Relaxed crystal structures

GeIrO3 (P-3m1), relaxed in r2SCAN:
{"group": "P-3m1", "cell": {"a": 2.877, "c": 16.721}, "sites": [["Ge", "2c", 0, 0, 0.144], ["Ir", "2d", "1/3", "2/3", 0.4287], ["O", "2c", 0, 0, 0.3639], ["O", "2d", "1/3", "2/3", 0.2009], ["O", "2d", "1/3", "2/3", 0.9129]]}

GeIrO3 (Pmma), relaxed in r2SCAN:
{"group": "Pmma", "cell": {"a": 5.482, "b": 3.076, "c": 8.696}, "sites": [["Ir", "2c", 0, 0, 0.5], ["Ge", "2f", 0.25, 0.5, 0.2227], ["O", "2e", 0.25, 0, 1.1195], ["O", "4j", -0.0063, 0.5, 0.3464]]}

PtGeO3 (Pmma), no spin, relaxed in r2SCAN:
{"group": "Pmma", "cell": {"a": 7.208, "b": 3.082, "c": 5.904}, "sites": [["Pt", "2c", 0, 0, 0.5], ["Ge", "2f", 0.25, 0.5, 0.124], ["O", "2e", 0.25, 0, 0.9797], ["O", "4j", 0.0389, 0.5, 0.2815]]}

GeIrO3 (P-31m), relaxed in r2SCAN:
{"group": "P-31m", "cell": {"a": 5.146, "c": 5.78}, "sites": [["Ir", "2c", "1/3", "2/3", 0], ["Ge", "2e", 0, 0, 0.2894], ["O", "6k", 0.3379, 0, 0.198]]}

GaGeO3 (P-31m), no spin, relaxed in r2SCAN:
{"group": "P-31m", "cell": {"a": 4.956, "c": 5.845}, "sites": [["Ga", "2c", "1/3", "2/3", 0], ["Ge", "2e", 0, 0, 0.2933], ["O", "6k", 0.3378, 0, 0.1868]]}

GeIrO3 (Pm), relaxed in r2SCAN:
{"group": "Pm", "cell": {"a": 4.482, "b": 2.929, "c": 62.839, "beta": 89.87}, "sites": [["Ir", "1a", 0, 0, 0], ["O", "1b", 0.2687, 0.5, 0.9903], ["O", "1b", 0.7718, 0.5, 0.0129], ["Ir", "1b", 0.515, 0.5, 0.0381], ["O", "1a", 0.2796, 0, 0.0262], ["O", "1a", 0.7389, 0, 0.0518], ["Ir", "1a", 0.017, 0, 0.0758], ["O", "1b", 0.2391, 0.5, 0.0623], ["O", "1b", 0.8038, 0.5, 0.09], ["Ir", "1b", 0.5149, 0.5, 0.1131], ["O", "1a", 0.3023, 0, 0.0991], ["O", "1a", 0.7279, 0, 0.1278], ["Ge", "1a", 0.0178, 0, 0.1497], ["O", "1b", 0.2086, 0.5, 0.1363], ["O", "1b", 0.8244, 0.5, 0.1631], ["Ge", "1b", 0.516, 0.5, 0.1841], ["O", "1a", 0.3268, 0, 0.1705], ["O", "1a", 0.7053, 0, 0.1978], ["Ge", "1a", 0.0154, 0, 0.2185], ["O", "1b", 0.2044, 0.5, 0.2048], ["O", "1b", 0.8263, 0.5, 0.2323], ["Ge", "1b", 0.5142, 0.5, 0.2529], ["O", "1a", 0.3263, 0, 0.2392], ["O", "1a", 0.702, 0, 0.2667], ["Ge", "1a", 0.0131, 0, 0.2874], ["O", "1b", 0.2018, 0.5, 0.2736], ["O", "1b", 0.8245, 0.5, 0.3011], ["Ge", "1b", 0.5121, 0.5, 0.3218], ["O", "1a", 0.3243, 0, 0.308], ["O", "1a", 0.6998, 0, 0.3355], ["Ge", "1a", 0.011, 0, 0.3562], ["O", "1b", 0.1996, 0.5, 0.3424], ["O", "1b", 0.8224, 0.5, 0.3699], ["Ge", "1b", 0.5099, 0.5, 0.3906], ["O", "1a", 0.3222, 0, 0.3768], ["O", "1a", 0.6976, 0, 0.4044], ["Ge", "1a", 0.0089, 0, 0.425], ["O", "1b", 0.1974, 0.5, 0.4113], ["O", "1b", 0.8203, 0.5, 0.4388], ["Ge", "1b", 0.5078, 0.5, 0.4594], ["O", "1a", 0.3201, 0, 0.4457], ["O", "1a", 0.6955, 0, 0.4732], ["Ge", "1a", 0.0067, 0, 0.4939], ["O", "1b", 0.1953, 0.5, 0.4801], ["O", "1b", 0.8182, 0.5, 0.5076], ["Ge", "1b", 0.5057, 0.5, 0.5283], ["O", "1a", 0.3179, 0, 0.5145], ["O", "1a", 0.6935, 0, 0.542], ["Ge", "1a", 0.0046, 0, 0.5627], ["O", "1b", 0.1933, 0.5, 0.5489], ["O", "1b", 0.8159, 0.5, 0.5764], ["Ge", "1b", 0.5036, 0.5, 0.5971], ["O", "1a", 0.3155, 0, 0.5834], ["O", "1a", 0.6919, 0, 0.6108], ["Ge", "1a", 0.0022, 0, 0.6315], ["O", "1b", 0.1923, 0.5, 0.6179], ["O", "1b", 0.8122, 0.5, 0.6452], ["Ge", "1b", 0.5018, 0.5, 0.666], ["O", "1a", 0.3093, 0, 0.6525], ["O", "1a", 0.6917, 0, 0.6793], ["Ir", "1a", -0.0033, 0, 0.7025], ["O", "1b", 0.2104, 0.5, 0.6879], ["O", "1b", 0.7839, 0.5, 0.7165], ["Ir", "1b", 0.4971, 0.5, 0.7398], ["O", "1a", 0.2848, 0, 0.7256], ["O", "1a", 0.718, 0, 0.7534], ["Ir", "1a", -0.0067, 0, 0.7776], ["O", "1b", 0.217, 0.5, 0.7637], ["O", "1b", 0.7578, 0.5, 0.7894], ["Ir", "1b", 0.4772, 0.5, 0.8155], ["O", "1a", 0.2484, 0, 0.8026], ["O", "1a", 0.7439, 0, 0.8255], ["Ir", "1a", 0.8095, 0, 0.8567], ["Ir", "1b", 0.3101, 0.5, 0.8552], ["Ir", "1a", 0.1571, 0, 0.8901], ["Ir", "1b", 0.6557, 0.5, 0.8904], ["Ir", "1a", 0.5013, 0, 0.9258], ["Ir", "1b", 0.9985, 0.5, 0.9255], ["Ir", "1b", 0.3431, 0.5, 0.9594], ["Ir", "1a", 0.8416, 0, 0.9604]]}

GeIrO3 (P-1), relaxed in r2SCAN:
{"group": "P-1", "cell": {"a": 5.336, "b": 4.493, "c": 34.546, "alpha": 90.78, "beta": 88.89, "gamma": 89.97}, "sites": [["Ge", "2i", 0.8476, 0.0036, 0.0345], ["Ge", "2i", 0.3476, 0.5037, 0.0345], ["O", "2i", 0.0602, 0.3151, 0.0554], ["O", "2i", 0.5601, 0.1965, 0.0554], ["O", "2i", 0.6351, 0.692, 0.0135], ["O", "2i", 0.1351, 0.8108, 0.0135], ["Ge", "2i", 0.5429, 0.011, 0.1034], ["Ge", "2i", 0.0429, 0.5106, 0.1034], ["O", "2i", 0.7555, 0.3225, 0.1244], ["O", "2i", 0.2555, 0.2035, 0.1244], ["O", "2i", 0.3304, 0.6992, 0.0825], ["O", "2i", 0.8304, 0.818, 0.0825], ["Ge", "2i", 0.2383, 0.0173, 0.1724], ["Ge", "2i", 0.7383, 0.5188, 0.1724], ["O", "2i", 0.4514, 0.3281, 0.1932], ["O", "2i", 0.9514, 0.2123, 0.1932], ["O", "2i", 0.0255, 0.707, 0.1514], ["O", "2i", 0.5256, 0.8247, 0.1515], ["Ge", "2i", 0.9319, 0.0285, 0.2412], ["Ge", "2i", 0.4321, 0.5217, 0.2412], ["O", "2i", 0.1502, 0.3282, 0.2623], ["O", "2i", 0.6504, 0.2266, 0.2623], ["O", "2i", 0.7191, 0.7154, 0.2206], ["O", "2i", 0.219, 0.8307, 0.2206], ["Ir", "2i", 0.6093, 0.0338, 0.3139], ["Ir", "2i", 0.1096, 0.5304, 0.314], ["O", "2i", 0.81, 0.3429, 0.3367], ["O", "2i", 0.3096, 0.2258, 0.3365], ["O", "2i", 0.4113, 0.7144, 0.29], ["O", "2i", 0.9113, 0.8453, 0.2901], ["Ir", "2i", 0.2708, 0.0311, 0.3909], ["Ir", "2i", 0.7704, 0.5474, 0.3912], ["O", "2i", 0.4914, 0.3231, 0.414], ["O", "2i", -0.0088, 0.2583, 0.4141], ["O", "2i", 0.06, 0.7357, 0.366], ["O", "2i", 0.5597, 0.8366, 0.3658], ["Ir", "2i", 0.5024, 0.2955, 0.472], ["Ir", "2i", 0.0015, 0.2923, 0.4723], ["Ir", "2i", 0.2556, 0.8053, 0.4606], ["Ir", "2i", 0.7552, 0.7925, 0.4607]]}

GeIrO3 (Pm), relaxed in r2SCAN:
{"group": "Pm", "cell": {"a": 4.516, "b": 2.917, "c": 54.746, "beta": 89.84}, "sites": [["Ir", "1a", 0, 0, 0], ["O", "1b", 0.1831, 0.5, 0.9805], ["O", "1b", 0.8229, 0.5, 0.0189], ["Ir", "1b", 0.5119, 0.5, 0.0433], ["O", "1a", 0.3194, 0, 0.0253], ["O", "1a", 0.7073, 0, 0.0609], ["Ir", "1a", 0.0076, 0, 0.0861], ["O", "1b", 0.2104, 0.5, 0.0688], ["O", "1b", 0.8046, 0.5, 0.1036], ["Ge", "1b", 0.5043, 0.5, 0.1278], ["O", "1a", 0.3216, 0, 0.1119], ["O", "1a", 0.6917, 0, 0.1436], ["Ge", "1a", 0.0027, 0, 0.1672], ["O", "1b", 0.1896, 0.5, 0.1513], ["O", "1b", 0.8159, 0.5, 0.1831], ["Ge", "1b", 0.5015, 0.5, 0.2066], ["O", "1a", 0.3157, 0, 0.1907], ["O", "1a", 0.6872, 0, 0.2225], ["Ge", "1a", 0.0001, 0, 0.246], ["O", "1b", 0.187, 0.5, 0.2301], ["O", "1b", 0.8133, 0.5, 0.2619], ["Ge", "1b", 0.4988, 0.5, 0.2855], ["O", "1a", 0.313, 0, 0.2696], ["O", "1a", 0.6847, 0, 0.3013], ["Ge", "1a", -0.0025, 0, 0.3249], ["O", "1b", 0.1844, 0.5, 0.309], ["O", "1b", 0.8106, 0.5, 0.3408], ["Ge", "1b", 0.4962, 0.5, 0.3643], ["O", "1a", 0.3103, 0, 0.3484], ["O", "1a", 0.682, 0, 0.3802], ["Ge", "1a", -0.0052, 0, 0.4037], ["O", "1b", 0.1818, 0.5, 0.3879], ["O", "1b", 0.8079, 0.5, 0.4196], ["Ge", "1b", 0.4935, 0.5, 0.4432], ["O", "1a", 0.3077, 0, 0.4273], ["O", "1a", 0.6793, 0, 0.4591], ["Ge", "1a", -0.0078, 0, 0.4826], ["O", "1b", 0.1791, 0.5, 0.4667], ["O", "1b", 0.8053, 0.5, 0.4985], ["Ge", "1b", 0.4908, 0.5, 0.522], ["O", "1a", 0.305, 0, 0.5061], ["O", "1a", 0.6766, 0, 0.5379], ["Ge", "1a", -0.0105, 0, 0.5615], ["O", "1b", 0.1764, 0.5, 0.5456], ["O", "1b", 0.8026, 0.5, 0.5774], ["Ge", "1b", 0.4881, 0.5, 0.6009], ["O", "1a", 0.3023, 0, 0.585], ["O", "1a", 0.6741, 0, 0.6168], ["Ge", "1a", -0.0131, 0, 0.6402], ["O", "1b", 0.1757, 0.5, 0.6245], ["O", "1b", 0.803, 0.5, 0.6561], ["Ir", "1b", 0.4876, 0.5, 0.682], ["O", "1a", 0.2856, 0, 0.6645], ["O", "1a", 0.6883, 0, 0.6992], ["Ir", "1a", -0.012, 0, 0.7247], ["O", "1b", 0.1839, 0.5, 0.7072], ["O", "1b", 0.7948, 0.5, 0.7427], ["Ir", "1b", 0.4735, 0.5, 0.768], ["O", "1a", 0.2973, 0, 0.749], ["O", "1a", 0.6543, 0, 0.7875], ["O", "1b", 0.1569, 0.5, 0.7903], ["Ir", "1a", 0.6588, 0, 0.8243], ["Ir", "1b", 0.1583, 0.5, 0.8246], ["Ir", "1a", 0.0022, 0, 0.8634], ["Ir", "1b", 0.4992, 0.5, 0.8635], ["Ir", "1a", 0.3431, 0, 0.9041], ["Ir", "1b", 0.839, 0.5, 0.9047], ["Ir", "1a", 0.6859, 0, 0.9433], ["Ir", "1b", 0.1819, 0.5, 0.9437], ["O", "1a", 0.6833, 0, 0.9776]]}

GeIrO3 (Pmn21), relaxed in r2SCAN:
{"group": "Pmn2_1", "cell": {"a": 2.817, "b": 8.152, "c": 4.579}, "sites": [["Ge", "2a", 0, 0.129, 0.5], ["O", "2a", 0, 0.9907, 0.8356], ["O", "2a", 0, 0.7446, 0.1619], ["O", "2a", 0, 0.273, 0.1803], ["Ir", "2a", 0, 0.4981, 0.1752]]}

GeIrO3 (R-3), relaxed in r2SCAN:
{"group": "R-3", "cell": {"a": 5.021, "c": 20.231}, "sites": [["Ir", "6c", 0, 0, 0.3332], ["Ge", "6c", 0, 0, 0.103], ["O", "18f", 0.3372, -0.0005, 0.0554]]}

GeIrO3 (P-1), relaxed in r2SCAN:
{"group": "P-1", "cell": {"a": 5.334, "b": 4.533, "c": 25.556, "alpha": 91.16, "beta": 91.2, "gamma": 90.02}, "sites": [["Ge", "2i", 0.8568, 0.0056, 0.0465], ["Ge", "2i", 0.3567, 0.505, 0.0465], ["O", "2i", 0.0752, 0.3184, 0.0749], ["O", "2i", 0.5752, 0.1987, 0.0749], ["O", "2i", 0.6387, 0.6919, 0.0183], ["O", "2i", 0.1387, 0.8123, 0.0183], ["Ge", "2i", 0.5708, 0.0145, 0.1396], ["Ge", "2i", 0.0707, 0.5175, 0.1396], ["O", "2i", 0.7925, 0.3243, 0.1682], ["O", "2i", 0.2923, 0.214, 0.1681], ["O", "2i", 0.3514, 0.7042, 0.1111], ["O", "2i", 0.8514, 0.8213, 0.1111], ["Ge", "2i", 0.2844, 0.0295, 0.2326], ["Ge", "2i", 0.7839, 0.5243, 0.2326], ["O", "2i", 0.5196, 0.3137, 0.2625], ["O", "2i", 0.0194, 0.246, 0.2627], ["O", "2i", 0.0603, 0.7224, 0.2039], ["O", "2i", 0.5601, 0.8241, 0.2038], ["Ir", "2i", -0.0049, 0.0428, 0.3322], ["Ir", "2i", 0.4947, 0.5346, 0.3321], ["O", "2i", 0.2309, 0.3113, 0.3686], ["O", "2i", 0.7349, 0.2836, 0.3687], ["O", "2i", 0.7671, 0.7436, 0.2966], ["O", "2i", 0.2671, 0.8252, 0.2965], ["O", "2i", 0.996, 0.7899, 0.3891], ["O", "2i", 0.4949, 0.8064, 0.3885], ["Ir", "2i", 0.2464, 0.3083, 0.4505], ["Ir", "2i", 0.744, 0.3046, 0.4503], ["Ir", "2i", 0.9972, 0.8076, 0.4618], ["Ir", "2i", 0.4969, 0.8055, 0.4614]]}

GeIrO3 (P21/c), relaxed in r2SCAN:
{"group": "P2_1/c", "cell": {"a": 34.606, "b": 4.469, "c": 5.346, "beta": 91.24}, "sites": [["Ge", "4e", 0.0345, 0.0001, 0.1526], ["Ge", "4e", 0.1034, 0.5002, 0.9578], ["Ge", "4e", 0.1723, 0.0008, 0.763], ["Ge", "4e", 0.2411, 0.5036, 0.5696], ["Ir", "4e", 0.3138, 0.5018, 0.8917], ["Ir", "4e", 0.3912, 0.008, 0.7294], ["Ir", "4e", 0.4595, 0.2454, 0.7436], ["Ir", "4e", 0.4731, 0.7494, 0.4973], ["O", "4e", 0.0134, 0.1922, 0.8658], ["O", "4e", 0.0555, 0.6923, 0.9394], ["O", "4e", 0.0824, 0.1922, 0.1711], ["O", "4e", 0.1244, 0.6921, 0.2445], ["O", "4e", 0.1513, 0.1928, 0.4764], ["O", "4e", 0.1932, 0.6938, 0.549], ["O", "4e", 0.2204, 0.1941, 0.7834], ["O", "4e", 0.2623, 0.7011, 0.8503], ["O", "4e", 0.2899, 0.1862, 0.0918], ["O", "4e", 0.3366, 0.6932, 0.1893], ["O", "4e", 0.3658, 0.2012, 0.4414], ["O", "4e", 0.4146, 0.7192, 0.5077]]}
